Relaxed point defects in ZrTiN2S (P63mc)

Each is one defect in a periodic cell, named by the atoms that it adds and removes. Nearby atoms may have rearranged, and its site needn't be the most stable one. Unless it was free, the lattice is the bulk crystal's, which may come from another functional.

Zr in place of one N atom (N35S18Ti18Zr19, charge +3, atomic moments summing to 1.7 μB), loosely relaxed in r2SCAN:
90
Lattice="10.5421 0 0 5.271 9.1297 0 0 0 12.5174" pbc="T T T"
N 1.515 1.149 0.443
N 9.027 1.156 0.444
N 10.535 3.781 0.442
N 3.503 4.056 0.652
N 7.037 4.056 0.653
N 5.269 7.116 0.653
N 5.268 1.017 0.754
N 8.786 7.108 0.752
N 12.298 7.103 0.754
Zr 3.472 2.026 1.183
Zr 7.061 2.029 1.186
Zr 8.808 5.046 1.182
Zr 12.271 5.043 1.182
Zr 5.269 5.075 1.223
Zr 7.009 8.157 1.179
Zr 14.07 8.152 1.183
Zr 10.542 8.119 1.292
Zr 10.532 2.03 1.751
S 3.443 0.043 3.039
S 7.097 0.044 3.039
S 5.27 3.048 3.04
S 10.542 6.007 3.035
S 3.515 6.086 3.042
S 7.025 6.089 3.035
S 1.833 3.086 3.114
S 8.702 3.089 3.125
S 5.268 9.042 3.127
Ti 3.517 2.044 4.95
Ti 5.273 5.073 4.889
Ti 14.073 8.107 4.95
Ti 7.032 2.045 4.951
Ti 8.776 5.065 4.952
Ti 12.315 5.064 4.951
Ti 7.019 8.109 4.95
Ti 10.545 8.117 4.969
Ti 10.545 2.026 5.059
N 5.273 1.028 5.232
N 3.518 4.06 5.247
N 7.02 4.068 5.249
N 5.274 7.091 5.248
N 8.778 7.097 5.233
N 12.309 7.097 5.232
N 1.74 1.026 5.275
N 8.802 1.024 5.276
N 10.545 4.035 5.274
N 8.784 5.048 6.949
N 5.266 5.073 6.895
N 10.541 8.118 6.905
N 3.492 2.043 6.954
N 7.049 2.049 6.951
N 10.54 2.029 7.041
N 12.299 5.05 6.952
N 7.005 8.128 6.951
N 14.08 8.126 6.951
Zr 5.273 1.038 7.44
Zr 8.77 7.095 7.44
Zr 12.316 7.096 7.44
Zr 1.772 1.01 7.478
Zr 8.769 1.007 7.477
Zr 3.544 4.078 7.466
Zr 6.997 4.083 7.463
Zr 10.545 4.077 7.476
Zr 5.274 7.068 7.464
S 10.543 6.181 9.231
S 8.867 9.083 9.231
S 12.221 9.089 9.224
S 5.273 3.056 9.286
S 3.523 6.081 9.287
S 7.02 6.079 9.281
S 10.54 0.066 9.56
S 8.842 3.012 9.564
S 12.243 3.011 9.556
Ti 2.22 0.75 11.02
Ti 8.323 0.75 11.031
Ti 10.54 4.593 11.02
Ti 3.533 4.068 11.196
Ti 6.999 4.071 11.194
Ti 5.269 7.068 11.192
Ti 5.273 0.984 11.259
Ti 8.814 7.12 11.269
Ti 12.272 7.119 11.262
N 3.644 2.02 11.517
N 6.896 2.015 11.524
Zr 10.548 2.033 11.473
N 5.273 5.074 11.495
N 8.729 5.196 11.522
N 12.353 5.192 11.519
N 7.103 8.006 11.517
N 13.976 8.012 11.521
N 10.546 8.12 11.559

Zr in place of one N atom (N35S18Ti18Zr19, charge +5, atomic moments summing to 1.7 μB), loosely relaxed in r2SCAN:
90
Lattice="10.5421 0 0 5.271 9.1297 0 0 0 12.5174" pbc="T T T"
N 1.493 1.145 0.436
N 9.042 1.152 0.441
N 10.53 3.736 0.368
N 3.49 4.06 0.64
N 7.048 4.058 0.637
N 5.267 7.115 0.645
N 5.265 1.022 0.752
N 8.791 7.115 0.753
N 12.295 7.107 0.752
Zr 3.475 2.029 1.182
Zr 7.053 2.032 1.183
Zr 5.268 5.075 1.227
Zr 8.806 5.055 1.172
Zr 12.27 5.05 1.173
Zr 7.012 8.144 1.185
Zr 14.065 8.139 1.189
Zr 10.542 8.126 1.308
Zr 10.525 2.017 1.812
S 3.441 0.048 3.042
S 7.097 0.048 3.044
S 5.269 3.052 3.031
S 10.542 5.991 3.026
S 3.511 6.083 3.031
S 7.028 6.085 3.026
S 1.824 3.085 3.097
S 8.711 3.09 3.115
S 5.268 9.042 3.133
Ti 5.272 5.071 4.877
Ti 7.023 8.104 4.948
Ti 14.068 8.102 4.947
Ti 3.522 2.043 4.955
Ti 7.029 2.044 4.956
Ti 8.778 5.065 4.954
Ti 12.311 5.066 4.951
Ti 10.546 8.12 4.964
Ti 10.546 2.019 5.077
N 5.274 1.041 5.237
N 3.51 4.059 5.24
N 7.029 4.067 5.241
N 5.274 7.086 5.239
N 8.78 7.094 5.228
N 12.308 7.095 5.228
N 1.744 1.023 5.279
N 8.8 1.021 5.278
N 10.547 4.023 5.274
N 5.266 5.066 6.888
N 10.542 8.122 6.904
N 3.488 2.049 6.969
N 7.055 2.053 6.965
N 8.79 5.046 6.957
N 12.296 5.05 6.959
N 7.001 8.122 6.951
N 14.084 8.12 6.951
N 10.541 2.018 7.054
Zr 5.275 1.043 7.443
Zr 8.768 7.098 7.427
Zr 12.321 7.099 7.43
Zr 1.778 1 7.471
Zr 8.769 0.999 7.469
Zr 3.546 4.084 7.464
Zr 6.996 4.088 7.458
Zr 10.547 4.065 7.458
Zr 5.274 7.059 7.457
S 10.544 6.189 9.231
S 8.877 9.077 9.229
S 12.216 9.084 9.23
S 5.275 3.06 9.301
S 3.52 6.082 9.302
S 7.025 6.08 9.296
S 10.547 0.079 9.594
S 8.877 3.019 9.638
S 12.207 3.022 9.621
Ti 2.24 0.739 10.988
Ti 8.311 0.747 11.003
Ti 10.534 4.643 10.953
Ti 3.546 4.075 11.185
Ti 6.99 4.077 11.18
Ti 5.268 7.065 11.184
Ti 5.272 0.987 11.259
Ti 8.816 7.142 11.274
Ti 12.271 7.139 11.265
N 3.638 2.016 11.518
N 6.898 2.008 11.524
N 5.268 5.068 11.493
N 8.768 5.217 11.517
N 12.305 5.206 11.513
N 7.108 8.014 11.52
N 13.972 8.024 11.522
Zr 10.554 1.982 11.555
N 10.548 8.127 11.559

Zr in place of one N atom (N35S18Ti18Zr19, charge +7), loosely relaxed in r2SCAN:
90
Lattice="10.5421 0 0 5.271 9.1297 0 0 0 12.5174" pbc="T T T"
N 1.483 1.179 0.392
N 9.066 1.181 0.382
N 10.537 3.736 0.393
N 7.05 4.044 0.616
N 3.491 4.052 0.622
N 5.265 7.129 0.614
N 5.268 1.016 0.751
N 8.789 7.114 0.752
N 12.297 7.108 0.752
Zr 3.487 2.028 1.181
Zr 7.049 2.026 1.178
Zr 5.271 5.076 1.214
Zr 8.795 5.063 1.184
Zr 12.281 5.059 1.182
Zr 7.016 8.142 1.181
Zr 14.062 8.144 1.177
Zr 10.543 8.122 1.324
Zr 10.548 2.045 1.904
S 3.432 0.051 3.038
S 7.108 0.052 3.037
S 5.272 3.052 3.02
S 10.541 5.994 3.035
S 3.519 6.088 3.019
S 7.02 6.087 3.007
S 1.851 3.095 3.105
S 8.694 3.09 3.111
S 5.265 9.037 3.108
Ti 7.022 2.044 4.949
Ti 5.271 5.071 4.87
Ti 14.066 8.101 4.949
Ti 3.526 2.042 4.951
Ti 8.775 5.067 4.956
Ti 12.315 5.068 4.952
Ti 7.024 8.106 4.955
Ti 10.543 8.114 4.963
Ti 10.543 2.023 5.087
N 5.272 1.039 5.229
N 3.515 4.057 5.238
N 7.029 4.064 5.237
N 5.276 7.097 5.236
N 8.77 7.091 5.231
N 12.312 7.092 5.228
N 1.738 1.025 5.278
N 8.803 1.022 5.276
N 10.546 4.026 5.275
N 5.267 5.07 6.885
N 10.54 8.12 6.904
N 3.489 2.047 6.972
N 7.052 2.05 6.968
N 8.787 5.04 6.966
N 12.302 5.043 6.965
N 7.001 8.128 6.969
N 14.083 8.123 6.965
N 10.538 2.024 7.059
Zr 5.273 1.048 7.423
Zr 8.773 1.007 7.443
Zr 8.765 7.09 7.422
Zr 12.323 7.09 7.42
Zr 1.772 1.013 7.451
Zr 3.553 4.083 7.461
Zr 6.991 4.087 7.454
Zr 10.548 4.07 7.45
Zr 5.275 7.055 7.455
S 10.545 6.199 9.229
S 8.882 9.071 9.241
S 12.203 9.076 9.23
S 5.275 3.052 9.318
S 3.519 6.084 9.319
S 7.028 6.082 9.313
S 10.545 0.108 9.688
S 8.885 2.991 9.688
S 12.203 2.989 9.662
Ti 2.262 0.715 10.928
Ti 8.272 0.717 10.922
Ti 10.53 4.659 10.922
Ti 3.549 4.074 11.171
Ti 6.985 4.077 11.165
Ti 5.268 7.063 11.164
Ti 5.266 0.97 11.27
Ti 8.829 7.131 11.278
Ti 12.257 7.123 11.275
N 3.622 1.971 11.515
N 6.913 1.957 11.514
N 5.269 5.068 11.481
N 8.785 5.211 11.522
N 12.288 5.202 11.519
N 7.138 8.049 11.516
N 13.938 8.055 11.512
N 10.543 8.118 11.556
Zr 10.542 2.038 11.708

Zr in place of one N atom (N35S18Ti18Zr19, charge +2, atomic moments summing to 0.9 μB), loosely relaxed in r2SCAN:
90
Lattice="10.5421 0 0 5.271 9.1297 0 0 0 12.5174" pbc="T T T"
N 1.52 1.147 0.45
N 9.016 1.149 0.46
N 10.538 3.795 0.456
N 3.504 4.063 0.668
N 7.038 4.056 0.666
N 5.263 7.11 0.67
N 5.262 1.02 0.759
N 8.782 7.114 0.756
N 12.296 7.106 0.76
Zr 3.467 2.03 1.18
Zr 7.062 2.027 1.181
Zr 8.81 5.049 1.178
Zr 12.268 5.046 1.184
Zr 5.27 5.072 1.227
Zr 7.002 8.16 1.176
Zr 14.07 8.156 1.185
Zr 10.538 8.121 1.286
Zr 10.535 2.031 1.731
S 3.441 0.043 3.04
S 7.095 0.044 3.04
S 5.27 3.046 3.048
S 10.54 6.01 3.038
S 7.026 6.089 3.041
S 1.83 3.084 3.116
S 8.708 3.087 3.123
S 3.514 6.087 3.052
S 5.269 9.046 3.127
Ti 3.517 2.044 4.95
Ti 5.274 5.072 4.892
Ti 7.02 8.11 4.947
Ti 14.074 8.106 4.948
Ti 7.033 2.044 4.952
Ti 8.78 5.063 4.953
Ti 12.315 5.064 4.952
Ti 10.545 8.117 4.966
Ti 10.547 2.024 5.059
N 5.273 1.026 5.231
N 3.519 4.061 5.248
N 7.023 4.066 5.249
N 5.274 7.09 5.246
N 8.781 7.098 5.232
N 12.308 7.097 5.231
N 1.742 1.024 5.273
N 8.804 1.021 5.273
N 10.548 4.033 5.272
N 3.493 2.045 6.949
N 7.049 2.045 6.947
N 8.788 5.049 6.945
N 5.268 5.071 6.895
N 12.3 5.05 6.95
N 7.005 8.124 6.943
N 10.544 8.116 6.902
N 14.08 8.122 6.944
N 10.541 2.028 7.035
Zr 5.272 1.036 7.44
Zr 8.771 7.097 7.44
Zr 12.316 7.097 7.441
Zr 1.776 1.003 7.487
Zr 8.773 1.002 7.481
Zr 3.542 4.076 7.469
Zr 7.001 4.079 7.463
Zr 10.547 4.074 7.481
Zr 5.275 7.07 7.464
S 10.543 6.177 9.229
S 8.863 9.084 9.221
S 12.226 9.088 9.217
S 5.274 3.056 9.276
S 3.525 6.081 9.283
S 7.02 6.078 9.27
S 10.541 0.061 9.522
S 8.833 3.013 9.539
S 12.245 3.011 9.532
Ti 8.332 0.745 11.04
Ti 2.212 0.756 11.042
Ti 10.552 4.591 11.035
Ti 3.536 4.074 11.208
Ti 7.011 4.068 11.205
Ti 5.272 7.064 11.204
Ti 5.259 0.987 11.264
Ti 8.804 7.133 11.271
Ti 12.274 7.127 11.268
Zr 10.54 2.033 11.427
N 3.643 2.046 11.52
N 6.891 2.016 11.523
N 5.279 5.068 11.502
N 8.717 5.201 11.523
N 12.362 5.193 11.523
N 7.076 7.991 11.521
N 13.985 8.01 11.526
N 10.552 8.112 11.557

Zr in place of one N atom (N35S18Ti18Zr19, charge +4, atomic moments summing to 2.5 μB), relaxed in r2SCAN:
90
Lattice="10.5421 0 0 5.271 9.1297 0 0 0 12.5174" pbc="T T T"
N 1.508 1.156 0.437
N 9.038 1.163 0.431
N 10.537 3.77 0.435
N 7.039 4.052 0.647
N 5.267 7.119 0.645
N 3.5 4.054 0.65
N 5.269 1.018 0.751
N 8.789 7.111 0.751
N 12.298 7.106 0.751
Zr 3.476 2.025 1.182
Zr 7.059 2.026 1.18
Zr 12.274 5.049 1.182
Zr 5.269 5.075 1.228
Zr 8.802 5.052 1.183
Zr 7.012 8.151 1.18
Zr 14.067 8.151 1.178
Zr 10.543 8.121 1.299
Zr 10.537 2.036 1.781
S 3.442 0.044 3.038
S 7.101 0.047 3.036
S 5.271 3.048 3.036
S 10.542 6.005 3.035
S 3.515 6.088 3.036
S 7.024 6.088 3.028
S 1.83 3.084 3.114
S 8.709 3.085 3.122
S 5.268 9.048 3.123
Ti 5.272 5.072 4.884
Ti 3.52 2.043 4.951
Ti 7.028 2.044 4.951
Ti 8.776 5.066 4.956
Ti 12.314 5.067 4.952
Ti 7.02 8.109 4.955
Ti 10.544 8.116 4.967
Ti 14.071 8.106 4.951
Ti 10.545 2.026 5.072
N 5.273 1.03 5.232
N 3.517 4.059 5.243
N 7.023 4.066 5.244
N 5.274 7.093 5.245
N 8.775 7.095 5.234
N 12.309 7.097 5.232
N 1.741 1.024 5.278
N 8.803 1.023 5.277
N 10.545 4.034 5.276
N 5.266 5.072 6.891
N 10.54 8.119 6.905
N 3.493 2.045 6.958
N 7.048 2.048 6.955
N 10.54 2.028 7.049
N 8.783 5.046 6.954
N 12.301 5.049 6.955
N 7.003 8.127 6.957
N 14.079 8.124 6.956
Zr 5.272 1.039 7.438
Zr 8.77 7.095 7.439
Zr 12.316 7.095 7.438
Zr 1.776 1.009 7.475
Zr 8.769 1.007 7.471
Zr 3.546 4.08 7.463
Zr 6.995 4.083 7.459
Zr 10.545 4.08 7.473
Zr 5.273 7.064 7.461
S 10.542 6.185 9.232
S 8.871 9.08 9.235
S 12.215 9.085 9.231
S 5.273 3.057 9.294
S 3.524 6.079 9.295
S 7.019 6.078 9.291
S 10.542 0.074 9.585
S 8.851 3.009 9.585
S 12.235 3.006 9.574
Ti 2.222 0.742 11.001
Ti 8.322 0.749 11
Ti 10.534 4.601 11.002
Ti 3.542 4.072 11.193
Ti 6.993 4.075 11.189
Ti 5.269 7.064 11.186
Ti 5.271 0.982 11.256
Ti 8.818 7.122 11.267
Ti 12.269 7.119 11.26
N 3.637 2.011 11.518
N 6.902 2.006 11.517
Zr 10.549 2.034 11.496
N 5.269 5.07 11.497
N 8.736 5.199 11.524
N 12.34 5.192 11.52
N 7.108 8.011 11.518
N 13.972 8.021 11.515
N 10.546 8.121 11.557

Zr in place of one N atom (N35S18Ti18Zr19, charge +6, atomic moments summing to 0.8 μB), loosely relaxed in r2SCAN:
90
Lattice="10.5421 0 0 5.271 9.1297 0 0 0 12.5174" pbc="T T T"
N 1.473 1.169 0.376
N 9.042 1.161 0.439
N 10.523 3.731 0.371
N 3.491 4.053 0.627
N 7.048 4.058 0.631
N 5.277 7.121 0.63
N 5.267 1.02 0.75
N 8.792 7.114 0.751
N 12.296 7.108 0.751
Zr 3.478 2.028 1.173
Zr 7.044 2.033 1.19
Zr 5.27 5.077 1.222
Zr 8.799 5.061 1.179
Zr 12.276 5.052 1.173
Zr 7.018 8.145 1.176
Zr 14.065 8.134 1.187
Zr 10.545 8.125 1.314
Zr 10.535 2.027 1.851
S 7.099 0.047 3.045
S 3.431 0.055 3.032
S 5.268 3.053 3.026
S 10.544 5.991 3.03
S 3.516 6.083 3.026
S 7.026 6.09 3.02
S 1.833 3.087 3.091
S 8.709 3.089 3.117
S 5.272 9.043 3.12
Ti 5.274 5.071 4.873
Ti 7.025 8.106 4.95
Ti 3.523 2.04 4.956
Ti 7.025 2.044 4.951
Ti 8.775 5.068 4.95
Ti 12.311 5.066 4.956
Ti 10.548 8.118 4.965
Ti 14.068 8.101 4.951
Ti 10.539 2.021 5.082
N 5.272 1.039 5.234
N 3.51 4.054 5.239
N 7.03 4.07 5.238
N 5.279 7.09 5.238
N 8.777 7.096 5.227
N 12.313 7.092 5.233
N 1.738 1.028 5.278
N 8.797 1.019 5.279
N 10.547 4.024 5.276
N 5.266 5.066 6.885
N 10.541 8.121 6.905
N 3.489 2.042 6.975
N 7.053 2.057 6.963
N 8.789 5.047 6.958
N 12.298 5.044 6.968
N 7.005 8.127 6.961
N 14.09 8.12 6.959
N 10.534 2.021 7.06
Zr 5.28 1.045 7.436
Zr 8.769 7.092 7.423
Zr 12.324 7.097 7.432
Zr 1.766 1.009 7.458
Zr 8.761 1 7.464
Zr 3.55 4.081 7.461
Zr 6.995 4.089 7.458
Zr 10.543 4.067 7.456
Zr 5.279 7.056 7.456
S 10.545 6.193 9.233
S 8.877 9.075 9.246
S 12.211 9.079 9.222
S 5.273 3.056 9.308
S 3.522 6.079 9.306
S 7.027 6.082 9.304
S 10.569 0.098 9.646
S 8.889 3.02 9.642
S 12.213 2.993 9.662
Ti 2.254 0.726 10.95
Ti 10.534 4.65 10.941
Ti 8.292 0.731 10.987
Ti 3.547 4.074 11.174
Ti 6.985 4.077 11.175
Ti 5.265 7.064 11.174
Ti 5.281 0.98 11.259
Ti 8.832 7.136 11.274
Ti 12.273 7.132 11.264
N 3.629 1.981 11.513
N 6.901 2.003 11.524
N 5.266 5.068 11.488
N 8.779 5.215 11.518
N 12.301 5.206 11.517
N 7.138 8.043 11.515
N 13.972 8.015 11.521
Zr 10.478 2.008 11.622
N 10.547 8.125 11.555

Zr in place of one S atom (N36S17Ti18Zr19, charge +2), loosely relaxed in r2SCAN:
90
Lattice="10.5421 0 0 5.271 9.1297 0 0 0 12.5174" pbc="T T T"
N 1.787 1.049 0.601
N 8.755 1.053 0.601
N 8.849 7.048 0.614
N 12.234 7.044 0.611
N 5.272 1.015 0.663
N 10.543 4.003 0.655
N 3.524 4.085 0.677
N 7.02 4.088 0.677
N 5.265 7.219 0.843
Zr 7.151 8.156 0.991
Zr 13.92 8.154 0.984
Zr 3.523 2.046 1.195
Zr 7.015 2.049 1.196
Zr 10.537 1.976 1.183
Zr 8.815 5.036 1.179
Zr 12.264 5.034 1.182
Zr 5.268 5.09 1.178
Zr 10.54 8.111 1.211
S 8.735 9.111 3.033
S 12.369 9.111 3.033
S 1.745 2.999 3.07
S 8.798 3.005 3.066
S 5.272 3.065 3.065
S 7.064 6.135 3.087
S 10.545 6.065 3.058
S 14.018 6.109 3.092
Zr 5.255 7.844 3.139
Ti 3.509 2.007 4.929
Ti 7.036 2.008 4.927
Ti 10.545 2.036 4.968
Ti 5.27 5.012 4.966
Ti 8.808 5.041 4.993
Ti 12.276 5.037 4.988
Ti 10.544 8.098 4.984
Ti 7.188 8.092 5.127
Ti 13.895 8.087 5.142
N 1.741 0.956 5.23
N 5.276 1.002 5.231
N 8.814 0.959 5.229
N 3.517 4.042 5.249
N 7.027 4.048 5.247
N 5.267 7.261 5.223
N 10.541 4.044 5.275
N 8.859 7.062 5.315
N 12.226 7.063 5.317
N 3.5 2.019 6.916
N 7.044 2.021 6.916
N 10.545 2.01 6.945
N 5.268 5.112 6.909
N 8.789 5.05 6.969
N 12.295 5.051 6.967
N 10.541 8.132 6.986
N 7.065 8.1 7.052
N 14.016 8.102 7.061
Zr 1.763 1.021 7.502
Zr 5.274 1.031 7.476
Zr 8.786 1.024 7.505
Zr 10.544 4.03 7.503
Zr 3.522 4.05 7.474
Zr 7.022 4.052 7.474
Zr 5.273 7.117 7.509
Zr 8.821 7.079 7.553
Zr 12.262 7.078 7.557
S 0.001 0.001 9.329
S 3.534 0.025 9.34
S 7.008 0.029 9.34
S 1.765 3.035 9.316
S 8.78 3.036 9.315
S 5.272 3.073 9.297
S 3.52 6.061 9.334
S 7.021 6.06 9.331
S 10.541 6.061 9.355
Ti 1.779 1.057 11.134
Ti 8.761 1.059 11.134
Ti 8.832 7.067 11.146
Ti 12.248 7.064 11.14
Ti 5.269 1.024 11.183
Ti 10.541 4.011 11.174
Ti 3.504 4.079 11.193
Ti 7.035 4.08 11.194
Ti 5.268 7.117 11.179
N 7.044 8.099 11.421
N 14.036 8.105 11.417
N 10.542 2.012 11.461
N 3.532 2.073 11.481
N 7.009 2.076 11.48
N 8.797 5.032 11.48
N 12.288 5.032 11.479
N 5.27 5.157 11.53
N 10.541 8.125 11.467

Zr in place of one S atom (N36S17Ti18Zr19, charge +4), loosely relaxed in r2SCAN:
90
Lattice="10.5421 0 0 5.271 9.1297 0 0 0 12.5174" pbc="T T T"
N 10.542 4.092 0.621
N 8.886 7.039 0.592
N 12.2 7.04 0.592
N 1.712 1.006 0.675
N 5.27 1.038 0.676
N 8.827 1.01 0.672
N 3.535 4.076 0.678
N 7.002 4.082 0.677
N 5.27 7.295 0.889
Zr 7.192 8.109 0.972
Zr 13.886 8.111 0.969
Zr 10.538 2.106 1.089
Zr 3.503 2.039 1.215
Zr 7.033 2.042 1.216
Zr 5.265 5.105 1.184
Zr 8.797 5.05 1.183
Zr 12.281 5.052 1.182
Zr 10.541 8.128 1.212
S 8.814 3.008 3.045
S 8.707 9.109 3.033
S 12.385 9.111 3.036
S 12.27 3.003 3.051
S 5.27 3.07 3.072
S 10.543 6.079 3.064
S 7.029 6.18 3.073
S 14.053 6.168 3.07
Zr 5.265 7.969 3.172
Ti 3.521 2.012 4.889
Ti 7.025 2.011 4.891
Ti 5.274 4.987 4.965
Ti 8.825 5.044 4.997
Ti 12.264 5.041 4.995
Ti 10.545 8.078 4.977
Ti 10.545 2.037 5.061
N 1.648 0.918 5.183
N 8.897 0.925 5.184
N 5.271 1.01 5.204
N 3.511 4.032 5.233
N 7.035 4.033 5.232
N 5.271 7.214 5.205
Ti 7.175 8.066 5.154
Ti 13.915 8.064 5.161
N 10.542 4.06 5.293
N 8.857 7.057 5.316
N 12.235 7.058 5.316
N 3.472 1.988 6.878
N 7.065 1.988 6.879
N 5.27 5.078 6.908
N 10.543 2.02 6.992
N 8.782 5.049 6.972
N 12.304 5.048 6.97
N 10.544 8.127 6.976
N 7.052 8.085 7.061
N 14.032 8.088 7.063
Zr 1.758 1.003 7.522
Zr 5.271 1.021 7.455
Zr 8.788 1.007 7.525
Zr 3.515 4.027 7.469
Zr 7.031 4.028 7.47
Zr 10.545 4.042 7.521
Zr 5.274 7.078 7.532
Zr 8.82 7.077 7.556
Zr 12.268 7.076 7.559
S 3.531 0.024 9.336
S 7.011 0.025 9.337
S 1.771 3.028 9.318
S 5.271 3.048 9.32
S 8.771 3.029 9.318
S 3.523 6.048 9.333
S 7.018 6.048 9.333
S 0.001 0 9.366
S 10.543 6.065 9.37
Ti 1.775 1.054 11.143
Ti 8.764 1.057 11.143
Ti 10.54 4.054 11.14
Ti 5.266 7.125 11.149
Ti 8.835 7.075 11.121
Ti 12.244 7.074 11.117
Ti 5.27 1.02 11.185
Ti 3.499 4.084 11.192
Ti 7.038 4.084 11.192
N 7.066 8.088 11.422
N 14.019 8.093 11.42
N 3.476 2.039 11.51
N 7.06 2.042 11.509
N 10.541 2.066 11.457
N 8.769 5.032 11.468
N 12.313 5.035 11.467
N 5.264 5.2 11.543
N 10.542 8.159 11.459

Zr in place of one S atom (N36S17Ti18Zr19, charge +6), loosely relaxed in r2SCAN:
90
Lattice="10.5421 0 0 5.271 9.1297 0 0 0 12.5174" pbc="T T T"
N 1.723 1.017 0.639
N 8.813 1.019 0.636
N 3.536 4.053 0.649
N 6.999 4.059 0.647
N 10.544 4.067 0.611
N 8.866 7.02 0.597
N 12.22 7.025 0.603
N 5.269 1.001 0.678
Zr 7.186 8.134 0.902
Zr 13.892 8.136 0.91
N 5.271 7.307 0.992
Zr 10.538 2.081 1.096
Zr 5.264 5.045 1.129
Zr 3.507 2.019 1.207
Zr 7.027 2.023 1.207
Zr 8.806 5.018 1.153
Zr 12.274 5.021 1.158
Zr 10.538 8.093 1.22
S 1.726 2.988 3.049
S 8.816 2.992 3.044
S 8.665 9.085 3.033
S 12.413 9.091 3.038
S 5.267 3.024 3.056
S 7.102 5.992 3.11
S 13.991 5.99 3.109
S 10.542 6.062 3.081
Zr 5.28 7.486 3.181
Ti 3.534 2.008 4.916
Ti 7.007 2.009 4.913
Ti 5.275 4.863 4.94
Ti 12.266 5.049 5.006
Ti 8.829 5.052 5.007
Ti 10.546 8.085 4.972
Ti 10.546 2.081 5.063
N 5.269 0.989 5.218
N 3.529 4.004 5.244
N 7.017 4.007 5.241
N 5.276 7.474 5.182
Ti 7.232 8.217 5.215
Ti 13.858 8.221 5.213
N 1.723 1.012 5.254
N 8.815 1.019 5.257
N 10.543 4.064 5.295
N 8.836 7.081 5.317
N 12.256 7.084 5.314
N 3.509 2.026 6.924
N 7.025 2.03 6.925
N 5.269 5.177 6.85
N 10.542 2.043 6.996
N 8.775 5.054 6.966
N 12.31 5.054 6.964
N 10.544 8.121 6.98
N 7.073 8.135 7.074
N 14.015 8.138 7.071
Zr 5.271 1.022 7.487
Zr 3.537 4.062 7.477
Zr 7.008 4.064 7.478
Zr 10.544 4.063 7.533
Zr 5.274 7.145 7.544
Zr 1.777 1.069 7.56
Zr 8.765 1.072 7.558
Zr 8.829 7.083 7.563
Zr 12.262 7.084 7.562
S 3.539 0.026 9.349
S 7.005 0.027 9.348
S 1.78 3.058 9.327
S 5.271 3.092 9.331
S 8.763 3.058 9.326
S 3.534 6.075 9.318
S 7.009 6.072 9.322
S 10.54 0.026 9.36
S 10.544 6.062 9.357
Ti 1.776 1.067 11.122
Ti 8.763 1.068 11.122
Ti 10.542 4.038 11.122
Ti 5.265 7.105 11.054
Ti 8.848 7.054 11.114
Ti 12.235 7.054 11.115
Ti 5.27 0.999 11.186
Ti 3.49 4.066 11.164
Ti 7.048 4.065 11.162
N 10.54 2.062 11.442
N 7.067 8.075 11.399
N 14.022 8.075 11.404
N 3.489 2.032 11.49
N 7.044 2.033 11.49
N 8.775 5.017 11.453
N 12.309 5.025 11.455
N 5.262 5.231 11.526
N 10.543 8.116 11.466

Zr in place of one S atom (N36S17Ti18Zr19, charge +3, atomic moments summing to 0.5 μB), loosely relaxed in r2SCAN:
90
Lattice="10.5421 0 0 5.271 9.1297 0 0 0 12.5174" pbc="T T T"
N 1.769 1.036 0.612
N 8.772 1.038 0.613
N 8.862 7.044 0.609
N 12.219 7.042 0.608
N 5.271 1.021 0.666
N 10.542 4.03 0.655
N 3.53 4.087 0.681
N 7.008 4.092 0.682
N 5.266 7.263 0.856
Zr 7.168 8.141 0.975
Zr 13.904 8.14 0.968
Zr 10.538 2.013 1.147
Zr 3.519 2.048 1.197
Zr 7.018 2.051 1.198
Zr 8.806 5.041 1.186
Zr 12.272 5.041 1.188
Zr 5.265 5.111 1.189
Zr 10.539 8.118 1.209
S 8.715 9.114 3.035
S 12.382 9.115 3.037
S 1.742 3 3.065
S 8.801 3.005 3.06
S 5.272 3.064 3.068
S 10.543 6.072 3.067
S 14.038 6.142 3.085
S 7.043 6.162 3.085
Zr 5.258 7.929 3.16
Ti 3.513 2.007 4.897
Ti 7.036 2.006 4.898
Ti 10.547 2.043 5.018
Ti 5.274 5.004 4.959
Ti 8.816 5.044 4.995
Ti 12.274 5.041 4.993
Ti 10.546 8.087 4.983
N 1.678 0.927 5.199
N 8.874 0.931 5.2
N 5.274 1.008 5.211
N 3.519 4.034 5.237
N 7.027 4.038 5.235
N 5.268 7.248 5.229
Ti 7.177 8.07 5.152
Ti 13.91 8.068 5.167
N 10.543 4.055 5.286
N 8.861 7.056 5.321
N 12.227 7.055 5.323
N 3.48 1.998 6.888
N 7.062 2 6.887
N 5.27 5.098 6.904
N 10.544 2.021 6.968
N 8.784 5.047 6.971
N 12.303 5.047 6.97
N 10.542 8.132 6.983
N 7.062 8.092 7.067
N 14.021 8.094 7.076
Zr 1.759 1.012 7.512
Zr 5.273 1.029 7.458
Zr 8.79 1.015 7.516
Zr 3.522 4.035 7.466
Zr 7.024 4.037 7.466
Zr 10.545 4.04 7.516
Zr 5.275 7.097 7.527
Zr 8.824 7.075 7.561
Zr 12.261 7.074 7.564
S 0.002 0.001 9.349
S 3.536 0.027 9.336
S 7.005 0.031 9.338
S 1.77 3.032 9.316
S 8.774 3.032 9.315
S 5.272 3.062 9.294
S 3.523 6.049 9.335
S 7.02 6.049 9.334
S 10.542 6.058 9.36
Ti 1.778 1.057 11.13
Ti 8.76 1.06 11.131
Ti 8.834 7.066 11.137
Ti 12.241 7.064 11.132
Ti 5.269 1.027 11.179
Ti 10.54 4.023 11.171
Ti 3.503 4.084 11.196
Ti 7.033 4.085 11.197
Ti 5.266 7.124 11.167
N 7.057 8.091 11.414
N 14.022 8.097 11.41
N 10.541 2.03 11.459
N 3.52 2.069 11.486
N 7.02 2.072 11.487
N 8.791 5.031 11.481
N 12.291 5.032 11.481
N 5.268 5.177 11.538
N 10.541 8.134 11.463
